Relaxed structures: amorphous SiO2/HfO2 with an oxide layer of 75% Sn and 25% Tl

Each slab has the added oxide between SiO2 below and HfO2 above. Learned potentials melted, quenched and relaxed it. DFT then relaxed only its middle, for up to 12 steps.

A slab (Hf24O109Si24Sn6Tl2), relaxed in r2SCAN:
165
Lattice="10.5 0 0 0 10.5 0 0 0 30" pbc="T T F"
O 3.78 10.468 5.492
O 1.109 0.936 5.57
O 9.047 0.356 5.781
O 6.567 9.819 5.75
O 8.426 7.992 5.909
Si 2.573 0.771 6.251
Si 8.095 9.594 6.282
Si 10.237 1.318 6.405
O 10.096 2.97 6.415
O 6.473 6.124 6.407
Si 5.128 10.182 6.416
O 3.135 2.263 6.59
O 8.878 5.301 6.654
Si 7.968 6.648 6.764
O 5.051 3.951 6.935
O 5.435 1.147 7.098
O 4.681 8.892 7.301
Si 4.541 2.48 7.386
Si 9.962 4.317 7.378
Si 5.628 5.337 7.558
O 0.673 5.413 7.657
O 2.347 10.496 7.687
O 8.275 9.634 7.895
O 10.433 0.871 7.96
O 2.32 7.533 8.076
O 4.578 6.407 8.166
O 7.896 7.128 8.334
Si 3.906 7.888 8.315
O 10.276 7.886 8.539
Si 0.96 6.769 8.551
Si 1.273 0.52 8.791
O 9.624 3.639 8.825
O 6.603 4.826 8.757
Si 8.754 8.41 8.847
O 4.354 2.448 8.992
O 1.896 1.863 9.512
O 4.229 8.345 9.805
Si 3.183 2.645 10.093
O 1.138 6.26 10.076
O 0.95 10.14 10.121
O 8.453 8.726 10.336
Si 9.328 3.65 10.405
O 2.71 4.173 10.43
Si 6.725 5.044 10.372
O 8.279 4.826 10.755
O 8.742 2.272 10.96
Si 1.43 4.986 11.016
O 6.372 6.502 10.988
O 5.771 3.974 11.119
O 0.21 3.95 11.161
Si 4.024 8.273 11.389
O 3.909 2.107 11.453
O 2.819 9.286 11.651
Si 1.253 9.725 11.699
O 0.022 8.626 11.941
Si 8.935 8.988 11.854
O 6.465 1.639 12.123
Si 5.295 2.745 12.057
O 3.626 6.849 12.072
O 5.451 8.643 12.1
O 8.478 10.492 12.052
Si 8.089 1.523 12.246
Si 6.526 7.416 12.317
O 1.507 5.556 12.534
O 8.019 7.922 12.646
O 1.192 0.04 13.084
Si 2.574 6.537 13.287
O 4.999 3.223 13.564
O 8.628 2.035 13.678
O 6.181 6.598 13.668
O 2.068 7.912 13.915
Tl 3.978 0.02 14.317
O 9.342 9.656 14.35
O 3.07 5.619 14.513
Sn 0.708 9.137 14.674
Tl 10.49 4.559 14.788
Sn 3.863 3.911 14.954
Si 6.07 6.968 15.229
Sn 8.819 0.777 15.274
O 2.295 2.822 15.38
O 5.259 8.33 15.55
O 6.866 0.687 15.629
O 5.34 5.606 15.783
O 0.011 7.638 15.864
O 1.365 10.495 15.961
O 7.407 7.317 16.133
O 9.843 2.178 16.285
O 4.799 3.154 16.549
Hf 1.377 1.766 16.843
Hf 6.39 9.174 17.021
O 8.553 9.886 16.996
O 4.968 0.167 17.072
Sn 6.239 1.804 17.153
O 7.348 3.551 17.17
Hf 9.204 7.585 17.285
Sn 5.695 4.732 17.497
O 0.922 3.754 17.737
O 9.217 5.724 18.097
Hf 9.336 3.197 18.203
O 2.542 1.324 18.41
O 7.926 1.615 18.629
O 5.129 8.783 18.631
O 10.456 1.395 18.674
O 7.637 8.448 18.675
O 10.297 8.675 18.682
O 4.05 4.807 18.765
O 6.556 5.884 18.764
O 5.289 1.726 18.936
Hf 4.025 10.498 19.014
Sn 8.913 10.27 19.084
Hf 2.043 4.587 19.221
O 1.754 6.53 19.638
O 9.817 3.877 20.01
O 2.235 9.886 20.029
Hf 8.611 5.585 20.05
Hf 1.262 1.225 20.243
O 7.279 3.845 20.232
Hf 0.931 8.193 20.286
O 1.961 3.082 20.417
Hf 5.539 5.221 20.443
Hf 6.261 8.466 20.373
O 7.349 10.38 20.418
Hf 6.494 1.948 20.483
O 9.892 6.944 20.834
O 4.694 7 20.845
O 4.836 10.366 20.807
O 10.168 10.369 20.759
O 4.913 3.32 20.929
O 7.21 6.74 20.899
O 0.74 1.621 22.458
O 5.993 1.621 22.464
O 0.743 5.117 22.456
O 5.992 5.122 22.465
O 0.742 8.618 22.458
O 5.996 8.618 22.462
O 3.467 1.623 22.66
O 8.713 1.622 22.652
O 3.466 5.124 22.659
O 8.715 5.124 22.651
O 3.465 8.625 22.66
O 8.717 8.622 22.652
Hf 4.582 3.375 22.949
Hf 9.83 3.373 22.938
Hf 9.831 6.873 22.939
Hf 9.83 10.373 22.94
Hf 4.579 6.875 22.95
Hf 4.581 10.373 22.951
Hf 1.994 1.622 24.044
Hf 7.247 1.62 24.046
Hf 1.993 5.12 24.044
Hf 7.249 5.123 24.046
Hf 1.992 8.621 24.046
Hf 7.249 8.619 24.046
O 0.7 3.373 24.412
O 5.954 3.375 24.421
O 0.7 6.872 24.413
O 5.953 6.877 24.42
O 0.701 10.372 24.413
O 5.955 10.371 24.421
O 3.142 3.373 24.472
O 8.394 3.373 24.464
O 3.139 6.873 24.473
O 8.397 6.871 24.469
O 3.141 10.373 24.475
O 8.396 10.371 24.467

A slab (Hf24O109Si24Sn6Tl2), relaxed in r2SCAN:
165
Lattice="10.5 0 0 0 10.5 0 0 0 29" pbc="T T F"
O 0.8 4.905 5.105
O 2.121 7.28 5.089
O 3.674 9.359 5.394
O 4.831 1.484 5.498
O 0.813 2.128 5.45
O 10.127 7.461 5.46
O 3.021 3.514 5.566
Si 0.868 6.426 5.673
O 6.137 9.443 5.729
Si 1.425 3.586 5.853
O 0.05 10.174 5.863
Si 4.831 10.38 5.973
Si 3.241 7.932 6.061
O 5.405 4.219 6.239
O 4.287 6.705 6.245
Si 4.372 2.923 6.254
Si 9.913 8.779 6.413
O 6.742 6.724 6.482
Si 0.687 0.964 6.6
O 8.355 8.876 6.643
Si 6.857 8.357 6.725
Si 5.452 5.758 6.852
O 2.126 0.716 7.343
O 1.055 6.288 7.291
O 1.073 3.748 7.429
O 2.691 8.242 7.578
O 4.603 10.493 7.565
O 10.264 1.556 7.824
O 4.023 2.496 7.797
O 0.096 8.623 7.876
Si 3.498 0.993 8.195
Si 1.317 7.613 8.181
O 6.269 8.581 8.211
O 5.309 5.519 8.459
Si 0.381 2.865 8.583
O 9.657 3.603 9.309
O 1.527 2.718 9.714
Si 6.973 8.53 9.709
O 3.312 0.77 9.767
O 1.211 7.632 9.772
Si 4.586 5.348 9.891
O 3.549 6.601 9.994
O 7.306 10.08 9.991
O 8.164 7.388 10.085
O 3.734 4.001 10.224
O 7.742 2.172 10.415
Si 8.864 3.296 10.69
O 1.483 5.248 10.738
Si 2.127 6.757 10.709
Si 2.224 3.731 10.76
O 5.811 8.14 10.755
Si 7.562 0.704 11.129
O 8.315 4.754 11.113
O 5.607 5.537 11.118
Si 2.816 0.351 11.257
O 1.198 0.56 11.444
Si 8.549 6.365 11.382
O 3.261 9.273 11.354
O 9.017 0.215 11.698
O 9.87 2.622 11.826
Si 5.882 6.966 11.855
O 10.04 6.466 11.993
O 6.431 0.946 12.235
Si 10.316 1.046 12.191
O 1.824 3.426 12.289
O 2.155 7.245 12.271
O 3.618 1.176 12.397
O 7.369 6.782 12.478
Si 3.381 8.316 12.66
O 4.675 7.358 12.85
Sn 0.867 5.151 12.92
Sn 5.049 0.491 13.594
O 10.463 0.73 13.777
O 3.333 9.397 13.874
O 2.583 5.221 13.961
O 6.248 9.44 13.982
O 10.137 5.074 14.415
Tl 6.805 4.084 15.002
O 0.816 8.135 15.142
O 8.75 8.166 15.146
O 4.833 1.588 15.249
Tl 1.915 2.483 15.242
Sn 10.091 9.8 15.152
Si 2.973 5.665 15.449
O 3.439 7.199 15.484
Sn 6.999 9.102 15.72
Hf 10.018 6.535 15.77
Hf 2.754 8.943 15.822
O 8.409 0.103 15.98
O 1.257 0 16.054
O 4.274 4.883 16.066
O 1.581 5.57 16.332
O 8.206 5.799 16.408
O 4.785 9.561 16.385
Sn 4.79 0.875 17.201
O 6.684 1.22 17.741
O 2.876 1.277 17.681
O 7.139 8.944 17.69
O 10.375 6.792 17.762
O 2.505 9.009 17.825
O 10.05 1.432 17.878
O 6.524 3.896 17.866
O 10.033 9.378 17.955
O 2.869 3.906 18.058
Hf 4.684 5.002 18.059
Hf 1.187 0.145 18.203
Hf 8.415 0.183 18.174
O 9.979 4.281 18.157
Sn 8.084 5.279 18.3
Hf 1.32 5.373 18.412
O 3.325 6.402 18.536
O 6.107 6.392 18.533
O 4.762 1.521 19.246
Hf 10.064 7.973 19.443
Hf 2.992 2.581 19.502
Hf 6.53 2.59 19.461
Hf 10.025 2.743 19.479
Hf 2.91 8.057 19.538
Hf 6.629 8.066 19.466
O 8.382 6.824 19.564
O 1.264 1.536 19.713
O 8.284 1.56 19.7
O 4.771 3.994 19.921
O 1.218 6.814 19.859
O 4.78 8.882 19.884
O 8.264 9.36 19.932
O 1.258 4.029 20.008
O 8.15 4.047 19.954
O 1.251 9.373 19.967
O 3.008 2.863 21.612
O 6.505 2.865 21.614
O 10.007 2.859 21.616
O 3.007 8.111 21.628
O 6.506 8.112 21.628
O 10.006 8.108 21.626
O 3.008 0.137 21.815
O 6.51 0.137 21.817
O 10.008 0.132 21.82
O 3.007 5.389 21.812
O 6.513 5.389 21.817
O 10.01 5.387 21.813
Hf 1.258 4.274 22.098
Hf 4.758 4.277 22.098
Hf 8.26 4.275 22.101
Hf 1.259 9.523 22.111
Hf 4.758 9.524 22.111
Hf 8.257 9.522 22.113
Hf 3.009 1.613 23.197
Hf 6.509 1.613 23.198
Hf 10.009 1.608 23.2
Hf 3.009 6.856 23.207
Hf 6.51 6.858 23.209
Hf 10.01 6.855 23.207
O 1.259 0.465 23.63
O 4.759 0.466 23.628
O 8.259 0.464 23.633
O 1.261 2.903 23.568
O 4.755 2.905 23.569
O 8.254 2.902 23.57
O 1.258 5.709 23.628
O 4.758 5.71 23.627
O 8.264 5.709 23.631
O 8.254 8.149 23.584
O 1.259 8.15 23.583
O 4.757 8.15 23.583

A slab (Hf24O109Si24Sn6Tl2), relaxed in r2SCAN:
165
Lattice="10.5 0 0 0 10.5 0 0 0 29" pbc="T T F"
O 8.537 1.519 5.114
O 7.627 9.33 5.15
O 7.318 6.586 5.215
O 9.685 7.836 5.346
O 8.149 4.062 5.388
O 0.241 3.421 5.456
O 1.026 5.926 5.62
Si 7.677 0.293 5.844
Si 9.214 2.897 5.773
O 5.529 4.662 5.76
Si 8.112 7.9 5.78
O 2.837 4.144 6.008
Si 7.079 5.138 5.95
Si 0.442 7.311 6.198
O 6.146 0.677 6.278
Si 1.261 4.443 6.257
O 1.574 8.473 6.464
Si 4.309 4.074 6.686
O 4.557 2.524 6.998
O 8.451 0.153 7.262
O 9.367 2.627 7.37
O 7.882 7.853 7.401
O 7.405 5.312 7.542
Si 5.653 1.527 7.597
O 10.353 6.924 7.649
O 3.285 7.091 7.762
Si 2.449 8.462 7.848
O 0.984 4.418 7.877
Si 8.473 1.536 8.13
O 4.376 4.827 8.121
O 7.002 2.208 8.2
O 3.362 9.729 8.196
Si 7.291 6.694 8.39
O 5.745 7.101 8.538
Si 0.383 5.75 8.653
Si 4.351 6.326 8.697
O 5.134 0.798 8.953
O 1.392 8.666 9.095
Si 4.058 10.269 9.521
O 8.933 1.026 9.619
O 8.127 6.671 9.754
O 0.435 5.8 10.168
O 3.772 6.451 10.206
O 2.76 0.287 10.329
O 4.574 8.958 10.302
Si 1.637 9.58 10.459
O 8.826 9.01 10.902
O 0.388 10.397 10.948
Si 9.276 0.092 10.967
Tl 1.034 3.325 11.092
Si 3.751 7.805 11.132
Si 8.181 7.524 11.184
O 2.272 8.428 11.437
O 6.652 7.891 11.466
O 8.928 0.913 12.303
O 8.736 6.582 12.38
O 4.454 7.5 12.522
O 6.239 4.616 12.65
O 9.592 3.858 12.78
Si 5.838 8.334 12.773
O 5.604 9.944 12.8
O 3.647 1.126 13.127
O 3.043 3.612 13.227
O 1.055 1.896 13.347
Tl 0.925 6.695 13.263
Sn 8.032 4.893 13.451
Si 2.574 2.15 13.841
Hf 9.594 2.103 13.833
Si 4.522 0.012 13.887
Sn 4.74 4.401 13.893
O 6.628 7.919 14.077
O 3.719 9.238 14.45
O 8.101 3.282 14.816
O 4.099 6.003 14.753
O 7.358 5.709 15.227
O 0.586 8.763 15.218
O 5.213 0.474 15.32
O 9.387 0.713 15.448
O 2.755 1.972 15.425
O 5.298 3.472 15.536
Si 7.011 7.289 15.519
O 0.171 2.877 15.738
O 0.844 6.252 15.829
O 8.271 8.083 16.057
Si 1.281 7.75 16.297
Hf 4.449 9.165 16.32
O 5.665 7.486 16.422
Sn 9.605 9.425 16.538
Sn 4.312 1.949 16.643
O 2.906 7.755 16.573
Si 10.107 1.665 16.681
Sn 4.122 5.812 16.725
Hf 7.336 3.847 16.796
O 2.696 4.442 16.83
Hf 0.741 4.547 16.922
O 3.506 0.01 17.421
O 0.328 0.42 17.443
O 8.797 2.261 17.44
O 9.133 5.037 17.411
O 6.139 2.222 17.47
O 5.912 5.175 17.561
O 0.474 8.298 17.639
O 5.741 9.565 18.098
O 0.615 2.918 18.387
O 0.872 5.845 18.54
O 8.787 9.577 18.457
O 3.813 2.531 18.558
O 3.888 6.325 18.671
O 7.468 3.749 19.034
Hf 9.365 6.096 19.168
O 7.598 7.03 19.25
Hf 9.1 2.544 19.443
Hf 0.576 9.633 19.417
Sn 3.839 9.754 19.372
Hf 5.831 2.559 19.471
Hf 5.815 6.155 19.469
Hf 7.09 9.717 19.496
O 2.349 8.415 19.586
O 7.502 1.191 19.724
Hf 2.1 2.549 19.664
O 2.229 0.476 19.756
Hf 2.231 6.264 19.866
O 5.026 0.696 20.121
O 10.187 0.908 20.134
O 10.256 7.805 20.123
O 5.11 8.064 20.118
O 5.18 4.372 20.17
O 9.748 4.392 20.173
O 2.469 4.373 20.269
O 1.053 2.621 21.737
O 6.3 2.626 21.716
O 1.051 6.126 21.739
O 6.298 6.13 21.718
O 1.052 9.628 21.738
O 6.298 9.637 21.714
O 3.771 2.628 21.92
O 9.025 2.623 21.924
O 3.769 6.13 21.916
O 9.026 6.126 21.927
O 3.769 9.629 21.918
O 9.025 9.625 21.922
Hf 4.888 0.879 22.199
Hf 10.143 0.874 22.219
Hf 4.887 4.379 22.2
Hf 10.14 4.374 22.221
Hf 4.886 7.881 22.197
Hf 10.141 7.877 22.221
Hf 2.307 2.625 23.319
Hf 7.548 2.624 23.305
Hf 2.308 6.127 23.319
Hf 7.548 6.127 23.306
Hf 2.307 9.627 23.319
Hf 7.549 9.628 23.303
O 1.012 0.878 23.696
O 3.457 0.876 23.736
O 6.256 0.883 23.675
O 8.698 0.873 23.738
O 1.01 4.376 23.695
O 3.455 4.378 23.734
O 6.255 4.381 23.673
O 8.694 4.374 23.737
O 1.012 7.878 23.696
O 3.456 7.877 23.735
O 6.256 7.886 23.668
O 8.696 7.877 23.739

A slab (Hf24O109Si24Sn6Tl2), relaxed in r2SCAN:
165
Lattice="10.5 0 0 0 10.5 0 0 0 29" pbc="T T F"
O 0.289 7.352 5.101
O 8.168 8.371 5.1
O 5.524 9.154 5.231
O 7.539 0.433 5.26
O 8.546 5.795 5.309
O 2.95 8.216 5.306
O 7.878 3.098 5.635
Si 9.219 7.242 5.634
Si 7.068 9.426 5.701
O 3.415 0.221 5.962
O 9.895 1.526 6.028
O 10.325 4.081 6.006
Si 1.636 7.568 6.028
Si 4.06 9.236 5.961
Si 8.265 1.59 6.137
Si 8.732 4.411 6.128
O 1.94 2.366 6.155
Si 0.412 2.685 6.571
O 2.099 6.208 6.8
Si 2.875 1.327 7.006
O 1.203 8.597 7.217
O 9.375 7.399 7.252
O 7.112 9.356 7.333
O 4.313 8.902 7.512
O 7.849 1.303 7.715
O 4.19 2.051 7.651
O 8.316 4.594 7.672
Si 10.303 8.498 8.015
O 9.588 9.929 7.965
O 1.874 0.763 8.196
O 0.317 2.795 8.2
O 5.764 4.244 8.201
O 3.12 4.274 8.226
Si 2.657 5.803 8.275
Si 8.041 10.284 8.301
Si 4.426 3.384 8.554
O 3.954 6.67 8.731
Si 7.248 4.412 8.859
Si 4.257 8.235 8.973
Si 0.961 1.671 9.198
O 1.483 5.99 9.41
O 10.421 8.103 9.55
O 7.43 5.719 9.814
O 5.607 8.541 9.812
O 7.626 10.193 9.825
O 7.58 3.15 9.853
O 3.059 8.761 9.914
O 4.58 3.092 10.128
O 10.357 0.969 10.185
O 2.069 2.186 10.272
Si 0.552 6.889 10.398
O 5.188 0.583 10.47
Si 6.23 9.835 10.569
O 9.819 6.056 11.04
Si 4.936 1.99 11.241
Si 8.209 5.859 11.238
Si 7.651 3.028 11.475
Si 2.576 8.759 11.459
O 1.405 7.62 11.576
Si 2.223 1.418 11.703
O 2.127 10.302 11.666
Si 10.053 1.076 11.81
O 8.773 2.021 11.999
O 6.232 2.493 12.055
O 7.999 4.483 12.08
O 7.504 7.025 12.061
O 6.616 9.692 12.1
O 3.675 1.849 12.273
O 0.87 1.833 12.505
O 3.69 8.374 12.574
O 9.839 10.223 12.633
Sn 6.899 8.276 13.37
O 8.589 8.556 14.373
O 1.613 9.21 14.438
O 5.473 9.197 14.441
Sn 3.484 8.694 14.543
Hf 10.282 9.804 14.542
O 6.902 6.707 15.106
O 10.233 1.04 15.388
O 3.666 6.935 15.45
O 4.916 1.708 15.524
O 7.571 0.64 15.639
Tl 0.988 5.849 15.619
Tl 1.971 2.276 15.682
O 4.568 4.273 15.693
Sn 8.713 2.192 16.05
Sn 5.277 6.049 16.08
Sn 5.723 10.492 16.073
Sn 8.247 7.882 16.231
Si 5.386 3.017 16.309
O 6.997 3.453 16.259
O 10.046 3.656 16.282
O 3.771 9.713 16.301
O 10.09 8.695 16.476
O 6.595 8.825 16.813
O 5.262 2.833 17.947
O 5.809 5.626 17.941
O 1.152 5.405 18.006
O 8.599 2.363 18.086
O 1.536 2.62 18.111
O 5.328 0.116 18.191
O 8.292 7.556 18.155
O 1.576 10.488 18.215
Hf 3.37 9.431 18.325
Hf 10.458 3.786 18.357
O 8.669 4.984 18.353
Hf 7.042 3.818 18.521
O 8.647 10.117 18.497
O 1.992 8.004 18.598
Hf 0.035 9.17 18.554
O 4.829 8.086 18.87
Hf 6.819 9.051 18.882
Hf 1.674 1.454 19.74
Hf 1.536 6.348 19.695
Hf 8.683 1.176 19.828
Hf 5.073 1.461 19.813
Hf 5.252 6.392 19.827
Hf 8.673 6.383 19.812
O 10.311 7.631 19.831
O 6.916 2.429 19.978
O 10.322 2.432 19.983
O 3.417 2.423 20.067
O 3.472 10.376 20.135
O 6.847 5.056 20.226
O 3.411 5.633 20.159
O 6.963 7.594 20.237
O 10.414 5.11 20.264
O 6.856 10.44 20.331
O 10.455 10.398 20.253
O 1.656 1.066 21.928
O 5.153 1.063 21.927
O 8.656 1.061 21.927
O 1.649 6.314 21.923
O 5.155 6.312 21.925
O 8.658 6.311 21.925
O 1.654 3.788 22.118
O 5.156 3.786 22.118
O 8.655 3.783 22.114
O 1.656 9.04 22.119
O 5.155 9.036 22.117
O 8.655 9.036 22.116
Hf 3.405 4.904 22.406
Hf 6.907 4.903 22.407
Hf 10.404 4.905 22.407
Hf 3.406 10.157 22.411
Hf 6.906 10.154 22.409
Hf 10.406 10.156 22.41
Hf 1.654 2.32 23.511
Hf 5.155 2.318 23.51
Hf 8.655 2.319 23.509
Hf 1.653 7.568 23.507
Hf 5.154 7.569 23.506
Hf 8.655 7.568 23.508
O 3.406 1.029 23.883
O 6.905 1.027 23.879
O 10.405 1.028 23.882
O 3.404 3.47 23.936
O 6.907 3.469 23.937
O 10.403 3.47 23.936
O 3.401 6.278 23.874
O 6.907 6.277 23.877
O 10.405 6.277 23.881
O 3.405 8.719 23.936
O 6.904 8.718 23.936
O 10.404 8.719 23.937

A slab (Hf24O109Si24Sn6Tl2), relaxed in r2SCAN:
165
Lattice="10.5 0 0 0 10.5 0 0 0 29" pbc="T T F"
O 8.62 4.161 5.003
O 5.714 4.137 5.195
O 0.747 5.16 5.161
O 2.702 7.331 5.288
O 5.277 7.773 5.475
O 3.892 2.138 5.623
O 7.341 6.293 5.612
Si 7.195 4.681 5.673
Si 10.064 4.243 5.823
O 3.81 9.864 5.8
O 3.202 4.806 5.911
Si 2.022 5.938 5.878
Si 4.367 3.67 6.046
Si 3.845 8.242 6.043
O 0.061 2.708 6.172
Si 6.628 7.547 6.329
O 7.486 8.92 6.261
O 9.301 0.423 6.441
Si 3.911 0.792 6.581
Si 8.727 9.537 7.092
O 7.202 4.192 7.211
O 9.757 8.275 7.174
Si 9.943 1.676 7.296
O 9.688 4.899 7.274
O 1.394 6.51 7.26
O 2.667 0.768 7.592
O 5.21 1.019 7.577
O 4.679 3.568 7.635
O 3.847 7.892 7.647
O 6.277 7.185 7.896
Si 0.535 7.675 7.981
Si 8.517 4.153 8.131
O 8.979 2.593 8.248
O 1.433 8.998 8.225
O 0.371 0.977 8.427
O 8.257 10.079 8.543
Si 1.675 0.043 8.629
Si 5.148 2.332 8.564
Si 4.896 7.31 8.753
O 6.53 2.611 9.36
O 8.263 4.983 9.446
O 4.315 5.93 9.417
O 0.026 7.07 9.4
O 4.042 2.213 9.736
O 4.98 8.36 9.982
O 2.226 0.076 10.149
Si 8.394 9.961 10.16
O 1.861 5.628 10.545
O 7.684 8.53 10.542
O 7.57 0.716 10.827
Si 3.447 5.65 10.776
Si 0.501 6.481 10.835
O 9.865 9.88 10.768
Si 7.03 2.222 10.867
Si 8.391 4.908 11.036
Si 4.175 2.638 11.284
O 8.053 3.367 11.43
O 9.869 5.428 11.43
O 3.884 4.233 11.461
O 7.298 6.015 11.568
Si 4.611 8.268 11.564
Si 2.634 0.165 11.712
O 5.694 2.351 11.814
O 3.797 6.874 11.797
Si 7.409 7.63 11.83
O 0.706 7.6 11.954
O 3.882 9.626 11.992
O 3.178 1.672 12.096
O 5.975 8.08 12.439
Sn 10.364 9.296 12.64
O 1.5 10.356 12.772
O 8.623 7.846 12.895
O 9.133 0.175 13.385
Tl 5.496 5.396 13.914
O 8.344 4.962 14.075
O 0.664 5.509 14.184
Sn 9.524 6.575 14.197
O 0.158 8.335 14.623
Tl 4.915 0.783 14.879
Si 9.106 0.77 14.862
O 3.339 7.055 14.917
O 7.902 1.887 15.039
O 10.471 1.512 15.317
O 5.635 8.809 15.347
Sn 8.338 3.714 15.608
Sn 1.882 5.88 15.664
O 8.498 7.29 15.835
O 8.853 10.014 15.901
O 2.416 4.008 16.03
O 6.653 4.478 16.316
O 2.578 0.93 16.384
Hf 1.262 2.468 16.454
Sn 4.303 7.814 16.491
Sn 7.244 8.742 16.512
O 10.016 3.901 16.648
Hf 10.208 8.495 16.614
O 0.283 6.531 16.904
O 3 6.503 17.372
O 5.95 7.081 17.433
O 6.588 10.394 17.454
O 4.094 9.294 17.869
O 8.663 8.648 18.02
O 1.114 9.111 17.983
Hf 6.473 5.186 18.148
Hf 2.529 0.105 18.21
O 8.115 3.832 18.336
O 1.329 1.795 18.398
Hf 9.746 5.294 18.423
O 1.098 4.411 18.649
O 4.646 4.376 18.59
Hf 2.84 5.315 18.953
Hf 5.604 10.323 19.045
O 4.05 1.257 19.076
O 7.919 6.25 19.055
O 10.242 6.886 19.576
O 6.438 1.563 19.84
Hf 8.431 8.057 19.932
O 9.743 1.654 20.024
Hf 8.112 2.71 20.016
Hf 0.812 2.842 20.031
Hf 4.782 2.887 20.018
Hf 1.23 8.256 19.996
O 2.574 6.757 20.133
O 6.657 9.176 20.272
O 2.551 9.763 20.256
O 2.882 3.731 20.422
O 6.426 4.107 20.417
O 9.781 4.193 20.379
O 9.944 9.252 20.508
O 1.139 2.909 22.09
O 4.638 2.914 22.087
O 8.146 2.909 22.089
O 1.143 8.158 22.097
O 4.641 8.163 22.095
O 8.15 8.158 22.098
O 1.138 0.186 22.293
O 4.64 0.188 22.287
O 8.143 0.185 22.291
O 1.141 5.437 22.29
O 4.642 5.441 22.282
O 8.143 5.438 22.287
Hf 2.892 4.326 22.571
Hf 6.391 4.327 22.57
Hf 9.892 4.324 22.575
Hf 2.889 9.575 22.58
Hf 6.39 9.576 22.579
Hf 9.892 9.573 22.584
Hf 1.139 1.664 23.677
Hf 4.639 1.664 23.671
Hf 8.14 1.661 23.675
Hf 1.142 6.91 23.682
Hf 4.644 6.911 23.677
Hf 8.145 6.908 23.681
O 2.889 2.959 24.046
O 6.388 2.958 24.041
O 2.89 0.518 24.102
O 6.388 0.518 24.1
O 9.889 0.516 24.105
O 9.89 2.958 24.051
O 2.895 5.764 24.099
O 6.392 5.764 24.098
O 9.891 5.763 24.103
O 2.89 8.207 24.053
O 6.393 8.207 24.051
O 9.895 8.205 24.06
